Relaxed structures from a DFT study of these cases:
- the reaction O-H* + Mo(NtBu)2(NMe2)2 → O-Mo(NtBu)2(NMe2)* + HNMe2 (Mo(NtBu)2(NMe2)2 = bis(tert-butylimido)bis(dimethylamido)molybdenum) at a full inhibitor layer of (dimethylamino)trimethylsilane (bound by SiMe3(NMe2) + H* → SiC3H9* + C2H7N; 2.8 per nm²), less one molecule per cell, on amorphous SiO2 with 4.1 OH per nm²
- bis(tert-butylimido)bis(dimethylamido)molybdenum adsorbed on a full inhibitor layer of (dimethylamino)trimethylsilane (bound by SiMe3(NMe2) + H* → SiC3H9* + C2H7N; 2.8 per nm²), less one molecule per cell, on amorphous SiO2 with 4.1 OH per nm²
- the reaction O-[C3H9Si]* + Mo(NtBu)2(NMe2)2 → O-Mo(NtBu)2(NMe2)* + [C3H9Si]NMe2 (Mo(NtBu)2(NMe2)2 = bis(tert-butylimido)bis(dimethylamido)molybdenum) at a full inhibitor layer of (dimethylamino)trimethylsilane (bound by SiMe3(NMe2) + H* → SiC3H9* + C2H7N; 2.8 per nm²), less one molecule per cell, on amorphous SiO2 with 4.1 OH per nm²
- the reaction O-[C3H9Si]* + Mo(NtBu)2(NMe2)2 → O-Mo(NtBu)2(NMe2)* + [C3H9Si]NMe2 (Mo(NtBu)2(NMe2)2 = bis(tert-butylimido)bis(dimethylamido)molybdenum) at a full inhibitor layer of (dimethylamino)trimethylsilane (bound by SiMe3(NMe2) + H* → SiC3H9* + C2H7N; 2.8 per nm²) on amorphous SiO2 with 4.1 OH per nm²
- the reaction O-H* + Mo(NtBu)2(NMe2)2 → O-Mo(NtBu)2(NMe2)* + HNMe2 (Mo(NtBu)2(NMe2)2 = bis(tert-butylimido)bis(dimethylamido)molybdenum) at a full inhibitor layer of (dimethylamino)trimethylsilane (bound by SiMe3(NMe2) + H* → SiC3H9* + C2H7N; 2.8 per nm²) on amorphous SiO2 with 4.1 OH per nm²
- bis(tert-butylimido)bis(dimethylamido)molybdenum adsorbed on a full inhibitor layer of (dimethylamino)trimethylsilane (bound by SiMe3(NMe2) + H* → SiC3H9* + C2H7N; 2.8 per nm²) on amorphous SiO2 with 4.1 OH per nm²

They can include metastable forms and reference structures, such as a clean host or a free molecule. Learned potentials proposed many of the starting structures, and made any amorphous part.

A slab (C9H36O60Si32), relaxed in r2SCAN+rVV10 with the first 34 atoms held:
137
Lattice="12.0481 0 0 -0.1842 12.0409 0 0 0 27.5" pbc="T T F"
H 6.495 8.504 6
H 1.397 2.37 6.221
H 5.891 4.253 6.189
H 11.44 11.547 6.235
O 0.269 11.591 6.618
O 0.771 2.226 6.933
O 8.161 3.645 7.092
H 10.633 4.226 7.212
Si 6.606 3.958 7.436
Si 6.571 8.685 7.449
Si 0.771 0.764 7.654
O 7.192 10.182 7.743
H 2.94 4.14 7.884
Si 9.444 3.98 8.027
O 5.941 2.668 8.148
O 7.549 7.546 8.092
O 5.076 8.57 8.086
O 2.237 0.405 8.21
O 6.488 5.182 8.481
O 9.145 0.083 8.704
O 11.695 0.874 8.784
O 9.067 5.368 8.81
O 3.884 10.753 8.875
O 9.703 2.679 8.951
Si 7.654 6.183 8.968
Si 7.948 10.878 9
Si 3.326 0.06 9.347
Si 10.2 1.178 9.301
Si 4.285 9.267 9.312
O 8.806 9.659 9.647
O 2.968 8.441 9.835
O 6.863 11.426 10.101
O 5.329 9.28 10.562
O 2.308 11.819 10.685
Si 3.024 4.303 9.328
O 3.056 5.898 9.451
O 4.474 1.159 9.663
Si 5.363 2.511 9.658
O 4.382 3.736 9.996
O 1.804 3.621 10.152
O 7.311 6.461 10.519
Si 2.867 7.019 10.568
O 6.561 2.629 10.756
O 10.329 1.073 10.904
O 1.417 6.766 11.25
Si 9.2 9.483 11.219
O 10.674 10.036 11.513
O 11.747 3.243 11.553
O 4.137 7.039 11.588
Si 1.318 3.321 11.67
O 9.018 7.967 11.725
Si 7.099 11.476 11.715
O 9.064 3.163 11.812
Si 10.479 2.323 11.919
Si 4.976 8.406 11.925
Si 7.595 2.442 11.983
Si 7.671 7.093 11.958
Si 1.994 0.291 12.132
O 7.915 0.869 12.082
O 8.173 10.358 12.093
O 1.985 1.928 12.201
O 0.3 11.848 12.374
O 6.413 7.97 12.52
O 1.703 4.581 12.647
Si 1.178 6.134 12.729
O 5.862 11.268 12.736
Si 11.367 10.657 12.837
O 3.99 9.259 12.877
O 7.978 5.951 13.04
O 11.715 6.144 13.318
O 2.73 11.615 13.258
O 10.707 1.849 13.433
O 7.062 2.882 13.447
O 0.176 9.416 13.426
H 9.387 3.846 13.602
O 1.927 7.23 13.682
O 10.286 11.325 13.862
Si 3.356 10.283 13.958
Si 1.124 8.492 14.365
Si 5.92 11.352 14.384
Si 10.194 0.763 14.527
O 9.404 4.254 14.478
Si 8.619 5.69 14.501
H 4.132 3.472 14.688
O 6.098 0.866 14.8
Si 7.251 1.994 14.821
O 8.663 1.195 14.87
Si 11.307 6.487 14.886
O 9.726 6.829 14.851
O 2.272 9.501 14.886
O 4.524 10.76 14.948
H 2.057 1.526 15.027
H 0.927 2.886 14.986
H 5.042 4.964 14.969
O 7.153 10.544 14.994
O 0.116 7.774 15.414
C 4.451 4.183 15.454
C 1.464 2.202 15.648
H 11.163 4.463 15.667
O 7.524 5.655 15.678
H 9.65 9.097 15.66
O 11.011 0.866 15.887
H 3.552 4.654 15.859
O 11.682 5.252 15.866
H 7.366 4.739 15.963
O 6.938 2.939 16.097
H 2.162 2.807 16.228
H 6.636 7.748 16.299
Si 7.554 10.046 16.543
C 9.363 9.645 16.556
H 9.974 10.548 16.614
H 1.159 11.085 16.579
H 4.356 1.116 16.774
Si 0.302 1.28 16.769
Si 5.446 3.362 16.796
H 5.421 8.88 16.916
C 6.476 8.595 16.967
H 9.61 9.018 17.417
C 0.887 11.752 17.401
H 7.936 0.309 17.468
C 4.594 1.877 17.518
C 7.193 11.445 17.721
H 6.129 11.687 17.726
H 11.413 3.321 17.84
H 6.269 5.481 17.826
H 3.659 2.204 17.983
H 6.681 8.252 17.985
H 1.801 11.965 17.961
H 0.208 11.208 18.062
C 11.775 2.348 18.178
C 5.855 4.536 18.177
H 5.203 1.424 18.302
H 10.97 1.86 18.732
H 4.944 4.762 18.738
H 7.469 11.157 18.739
H 0.547 2.532 18.878
H 6.566 4.086 18.874

A slab (C21H66MoN4O60Si32), relaxed in r2SCAN+rVV10 with the first 34 atoms held:
184
Lattice="12.0481 0 0 -0.1842 12.0409 0 0 0 32.5" pbc="T T F"
H 6.495 8.504 6
H 1.397 2.37 6.221
H 5.891 4.253 6.189
H 11.44 11.547 6.236
O 0.269 11.591 6.618
O 0.771 2.226 6.933
O 8.161 3.645 7.092
H 10.633 4.226 7.212
Si 6.606 3.958 7.436
Si 6.571 8.685 7.449
Si 0.771 0.764 7.654
O 7.192 10.182 7.744
H 2.94 4.14 7.884
Si 9.444 3.98 8.027
O 5.941 2.668 8.148
O 7.549 7.546 8.092
O 5.076 8.57 8.086
O 2.237 0.405 8.21
O 6.488 5.182 8.481
O 9.145 0.083 8.704
O 11.695 0.874 8.784
O 9.067 5.368 8.81
O 3.884 10.753 8.875
O 9.703 2.679 8.951
Si 7.654 6.183 8.968
Si 7.948 10.878 9.001
Si 3.326 0.06 9.347
Si 10.2 1.178 9.301
Si 4.285 9.267 9.312
O 8.806 9.659 9.647
O 2.968 8.441 9.835
O 6.863 11.426 10.101
O 5.329 9.28 10.562
O 2.308 11.819 10.685
Si 3.031 4.31 9.333
O 3.078 5.9 9.508
O 4.486 1.15 9.663
Si 5.379 2.5 9.676
O 4.379 3.717 10.003
O 1.775 3.657 10.123
O 7.255 6.464 10.503
Si 2.848 7.04 10.598
O 6.548 2.599 10.83
O 10.3 1.053 10.9
Si 9.177 9.43 11.215
O 1.382 6.833 11.257
O 11.691 3.247 11.503
O 10.649 9.968 11.487
Si 1.253 3.365 11.628
O 4.079 7.095 11.662
O 8.977 7.912 11.715
Si 7.095 11.417 11.723
O 9.067 3.085 11.913
Si 7.602 7.079 11.95
Si 10.502 2.255 11.962
Si 4.934 8.462 11.951
Si 1.901 0.355 12.058
O 7.938 0.789 12.078
Si 7.598 2.353 12.051
O 8.16 10.294 12.111
O 0.198 11.914 12.118
O 1.939 1.982 12.155
O 6.374 7.992 12.519
O 1.606 4.629 12.609
Si 1.095 6.178 12.715
Si 11.442 10.654 12.71
O 5.886 11.203 12.78
O 3.944 9.371 12.871
O 7.844 5.894 13.008
O 0.437 9.477 13.113
O 11.611 6.245 13.25
O 2.514 11.675 13.254
O 10.882 1.767 13.437
H 9.461 3.88 13.483
O 7.116 2.657 13.574
O 1.859 7.201 13.741
Si 3.22 10.39 13.924
O 10.517 11.246 13.902
O 9.536 4.318 14.345
Si 1.104 8.563 14.265
Si 8.576 5.634 14.428
Si 5.856 11.122 14.429
Si 10.511 0.687 14.627
H 1.59 2.399 14.707
O 9.549 6.907 14.75
Si 11.153 6.695 14.776
H 5.575 6.769 14.757
H 4.12 7.771 14.846
O 8.95 1.058 14.88
Si 7.513 1.744 14.898
H 4.573 2.278 14.874
H 5.092 3.964 14.858
O 2.232 9.529 14.895
O 4.313 11.036 14.888
O 6.499 0.499 15.014
H 0.045 3.106 15.063
H 1.507 4.105 15.148
O 6.561 9.818 15.061
O -0.115 8.062 15.203
C 1.092 3.121 15.358
C 4.974 7.4 15.41
C 4.65 3.181 15.483
O 7.526 5.403 15.623
H 3.643 3.497 15.725
H 11.309 4.738 15.737
H 9.202 9.706 15.756
H 7.522 4.471 15.903
O 11.618 5.635 15.902
O 11.339 0.842 15.968
O 7.283 2.686 16.201
H 4.568 6.756 16.198
Si 5.975 8.737 16.233
H 10.874 10.077 16.186
H 3.263 1.1 16.531
H 1.709 0.269 16.6
H 8.205 7.641 16.595
C 9.876 9.931 16.59
H 7.478 10.943 16.699
H 10.538 3.174 16.836
Si 5.782 2.924 16.944
C 2.341 1.002 17.105
Si 1.427 2.619 17.118
H 4.007 10.05 17.083
C 7.367 7.976 17.198
H 9.912 9.049 17.244
H 3.09 4.488 17.301
N 9.459 11.113 17.307
H 5.34 0.533 17.534
H 5.796 5.353 17.479
C 4.907 9.603 17.5
C 8.051 11.254 17.567
H 6.963 7.098 17.705
H 0.528 8.753 17.667
H 1.963 9.783 17.721
H 7.991 0.252 17.777
C 10.913 3.366 17.844
C 2.331 4.052 17.948
H 11.251 4.404 17.921
Mo 10.949 0.316 18.03
C 5.957 4.427 18.028
H 7.738 8.656 17.962
H 5.458 10.376 18.04
H 2.587 0.608 18.089
C 5.457 1.478 18.064
N 11.997 2.411 18.163
H 1.614 4.854 18.15
H 4.603 8.853 18.237
C 1.252 9.226 18.331
H 7.727 10.654 18.428
H 10.087 3.212 18.54
H 6.963 4.468 18.457
N -0.052 11.239 18.551
H 4.562 1.649 18.664
H 6.301 1.387 18.753
H 2.81 3.787 18.892
H 5.245 4.385 18.855
H 1.793 8.446 18.874
H 10.758 9.008 19.34
C 0.541 10.166 19.311
N 9.979 0.805 19.423
C 0.334 2.616 19.576
H 0.676 3.639 19.757
H 2.357 11.255 19.797
H 1.124 1.915 19.855
H 8.012 2.476 20.049
C 11.491 9.394 20.051
H 7.295 12.037 20.148
H 11.518 2.423 20.2
C 1.542 10.747 20.316
H -0.122 8.553 20.596
C 9.367 0.922 20.725
H 8.53 10.892 20.693
H 10.972 10.04 20.759
C 8.71 2.303 20.87
H 9.457 3.1 20.857
H 1.973 9.949 20.924
C 8.099 11.88 20.864
H 1.046 11.46 20.977
H 8.162 2.37 21.813
H 10.687 11.783 21.755
C 10.386 0.712 21.856
H 11.159 1.48 21.861
H 7.677 11.911 21.872
H 9.876 0.744 22.821

A slab (C16H51MoN3O60Si31), relaxed in r2SCAN+rVV10 with the first 34 atoms held:
162
Lattice="12.0481 0 0 -0.1842 12.0409 0 0 0 32.5" pbc="T T F"
H 6.495 8.504 6
H 1.397 2.37 6.221
H 5.891 4.253 6.189
H 11.44 11.547 6.236
O 0.269 11.591 6.618
O 0.771 2.226 6.933
O 8.161 3.645 7.092
H 10.633 4.226 7.212
Si 6.606 3.958 7.436
Si 6.571 8.685 7.449
Si 0.771 0.764 7.654
O 7.192 10.182 7.744
H 2.94 4.14 7.884
Si 9.444 3.98 8.027
O 5.941 2.668 8.148
O 7.549 7.546 8.092
O 5.076 8.57 8.086
O 2.237 0.405 8.21
O 6.488 5.182 8.481
O 9.145 0.083 8.704
O 11.695 0.874 8.784
O 9.067 5.368 8.81
O 3.884 10.753 8.875
O 9.703 2.679 8.951
Si 7.654 6.183 8.968
Si 7.948 10.878 9.001
Si 3.326 0.06 9.347
Si 10.2 1.178 9.301
Si 4.285 9.267 9.312
O 8.806 9.659 9.647
O 2.968 8.441 9.835
O 6.863 11.426 10.101
O 5.329 9.28 10.562
O 2.308 11.819 10.685
Si 3.034 4.31 9.327
O 3.071 5.903 9.467
O 4.476 1.158 9.661
Si 5.368 2.507 9.664
O 4.39 3.737 9.995
O 1.808 3.633 10.141
O 7.302 6.449 10.521
Si 2.865 7.026 10.579
O 6.547 2.613 10.791
O 10.32 1.066 10.898
Si 9.195 9.461 11.218
O 1.413 6.78 11.257
O 11.727 3.269 11.49
O 10.665 10.012 11.51
Si 1.295 3.338 11.649
O 4.123 7.06 11.614
O 9.009 7.943 11.721
Si 7.104 11.456 11.722
O 9.056 3.157 11.798
Si 10.482 2.331 11.889
Si 4.964 8.428 11.935
Si 7.602 2.415 12.001
Si 7.654 7.083 11.962
Si 1.953 0.311 12.106
O 7.929 0.844 12.082
O 8.174 10.335 12.1
O 1.95 1.944 12.188
O 0.259 11.863 12.285
O 6.409 7.986 12.509
O 1.674 4.586 12.641
Si 1.162 6.14 12.731
Si 11.389 10.65 12.807
O 5.897 11.238 12.781
O 3.988 9.298 12.888
O 7.918 5.948 13.066
O 2.652 11.627 13.247
O 11.692 6.168 13.298
O 0.252 9.423 13.339
O 10.755 1.854 13.384
O 7.125 2.812 13.499
H 9.428 3.873 13.524
O 1.919 7.212 13.706
Si 3.304 10.321 13.948
O 10.365 11.311 13.893
Si 1.12 8.5 14.346
O 9.454 4.255 14.411
Si 5.908 11.278 14.433
Si 10.355 0.779 14.528
Si 8.619 5.655 14.498
H 4.296 3.008 14.679
O 9.691 6.832 14.832
H 5.914 7.318 14.845
O 6.281 0.762 14.883
O 8.82 1.161 14.93
Si 7.395 1.923 14.862
Si 11.277 6.518 14.862
O 2.263 9.501 14.894
O 4.426 10.881 14.939
H 4.896 4.648 14.965
O 6.928 10.27 15.152
C 4.443 3.775 15.444
O 0.053 7.837 15.371
H 4.527 8.18 15.532
O 7.583 5.535 15.722
C 5.53 7.801 15.741
O 11.324 0.969 15.774
H 3.457 4.069 15.81
H 11.288 4.48 15.768
O 11.711 5.339 15.878
H 7.452 4.601 15.97
O 7.058 2.861 16.142
H 9.075 8.873 16.351
Si 6.612 9.171 16.389
H 5.432 7.026 16.504
H 4.521 0.866 16.835
Si 5.522 3.144 16.82
C 8.268 8.609 17.036
H 8.291 7.525 17.164
H 1.49 4.763 17.28
H 1.173 9.898 17.27
H 4.646 10.26 17.46
C 4.868 1.579 17.583
Mo 11.374 1.257 17.704
H 7.807 12.006 17.663
H 6.314 5.297 17.805
C 5.642 9.953 17.782
H 9.364 11.188 17.78
H 2.457 3.406 17.893
H 8.474 9.065 18.006
H 11.665 9.436 17.977
H 5.628 1.085 18.194
H 4.029 1.813 18.244
N 11.896 2.863 18.186
C 1.832 4.253 18.18
C 5.782 4.413 18.158
C 0.652 9.695 18.207
H 6.133 10.81 18.243
N 9.555 1.171 18.348
C 8.719 11.921 18.267
N 0.052 12.01 18.447
H 4.807 4.735 18.532
H 11.422 5.444 18.478
H 2.68 11.548 18.458
H 7.773 2.217 18.624
H 5.518 9.195 18.562
H 1.127 8.836 18.687
H 2.43 4.947 18.775
H 9.243 3.132 18.998
C 0.637 3.761 19
H 6.335 3.998 19.003
C 8.773 2.153 19.063
C 0.716 10.925 19.121
H 8.445 11.538 19.26
C 11.791 4.949 19.376
C 2.178 11.291 19.39
H 2.702 10.446 19.844
H 1.754 2.195 19.985
H 10.941 4.613 19.974
H 0.313 5.67 19.967
H 2.43 0.102 20.069
H 8.66 1.873 20.12
H 10.991 10.379 20.24
C 1.124 3.042 20.259
C -0.018 10.651 20.437
H 0.276 2.664 20.835
H 1.701 3.722 20.889
H 0.461 9.83 20.975
H -0.005 11.54 21.07
